Relaxed structures from a DFT study of Sn on Ru's site in Ru (P63/mmc)

They can include metastable forms and reference structures, such as a clean host or a free molecule. Learned potentials proposed many of the starting structures, and made any amorphous part.

A periodic cell (Ru95Sn), relaxed in PBEsol:
96
Lattice="10.764 0 0 -5.382 9.3219 0 0 0 12.7418" pbc="T T T"
Ru 5.386 1.548 1.057
Sn 0.004 1.555 1.057
Ru 2.753 1.56 1.057
Ru 8.018 1.56 1.057
Ru -1.375 3.933 1.057
Ru 1.382 3.933 1.057
Ru 4.038 3.884 1.057
Ru 6.733 3.884 1.057
Ru -2.682 6.219 1.057
Ru 0.004 6.212 1.057
Ru 2.688 6.219 1.056
Ru 5.386 6.219 1.057
Ru -4.008 8.494 1.057
Ru -1.346 8.548 1.056
Ru 1.353 8.548 1.057
Ru 4.015 8.494 1.057
Ru 1.377 0.762 3.244
Ru 4.042 0.781 3.191
Ru 6.729 0.781 3.19
Ru 9.394 0.762 3.244
Ru 0.004 3.141 3.244
Ru 2.696 3.109 3.187
Ru 5.386 3.11 3.183
Ru 8.075 3.109 3.187
Ru -1.346 5.439 3.19
Ru 1.353 5.439 3.191
Ru 4.041 5.438 3.182
Ru 6.73 5.439 3.183
Ru -2.689 7.766 3.191
Ru 0.004 7.77 3.181
Ru 2.696 7.766 3.191
Ru 5.385 7.768 3.187
Ru 0.004 1.555 5.306
Ru 2.704 1.557 5.315
Ru 5.386 1.555 5.307
Ru 8.067 1.557 5.315
Ru -1.348 3.892 5.315
Ru 1.356 3.892 5.315
Ru 4.039 3.885 5.302
Ru 6.733 3.885 5.302
Ru -2.687 6.216 5.307
Ru 0.004 6.217 5.303
Ru 2.694 6.216 5.307
Ru 5.386 6.218 5.302
Ru -4.03 8.537 5.315
Ru -1.341 8.546 5.303
Ru 1.348 8.546 5.303
Ru 4.037 8.537 5.315
Ru 1.349 0.778 7.428
Ru 4.043 0.781 7.428
Ru 6.728 0.781 7.427
Ru 9.422 0.778 7.428
Ru 0.004 3.109 7.428
Ru 2.696 3.109 7.428
Ru 5.386 3.111 7.428
Ru 8.075 3.109 7.428
Ru -1.346 5.44 7.427
Ru 1.353 5.44 7.428
Ru 4.042 5.438 7.427
Ru 6.729 5.438 7.428
Ru -2.688 7.766 7.428
Ru 0.004 7.769 7.428
Ru 2.695 7.766 7.428
Ru 5.386 7.768 7.428
Ru 0.003 1.555 9.549
Ru 2.704 1.557 9.54
Ru 5.386 1.555 9.548
Ru 8.067 1.557 9.54
Ru -1.348 3.893 9.54
Ru 1.356 3.892 9.54
Ru -2.687 6.216 9.548
Ru 2.694 6.216 9.548
Ru -4.03 8.537 9.54
Ru 4.037 8.537 9.54
Ru 4.039 3.885 9.553
Ru 6.733 3.885 9.553
Ru 0.004 6.218 9.552
Ru 5.386 6.218 9.553
Ru -1.34 8.546 9.552
Ru 1.348 8.545 9.552
Ru 1.377 0.762 11.611
Ru 9.394 0.762 11.611
Ru 0.004 3.141 11.611
Ru 4.042 0.781 11.665
Ru 6.729 0.781 11.664
Ru 2.696 3.109 11.669
Ru 5.386 3.11 11.673
Ru 8.075 3.109 11.669
Ru -1.346 5.439 11.664
Ru 1.353 5.439 11.665
Ru 4.041 5.438 11.672
Ru 6.73 5.438 11.673
Ru -2.689 7.766 11.665
Ru 0.004 7.769 11.675
Ru 2.696 7.766 11.664
Ru 5.385 7.768 11.669
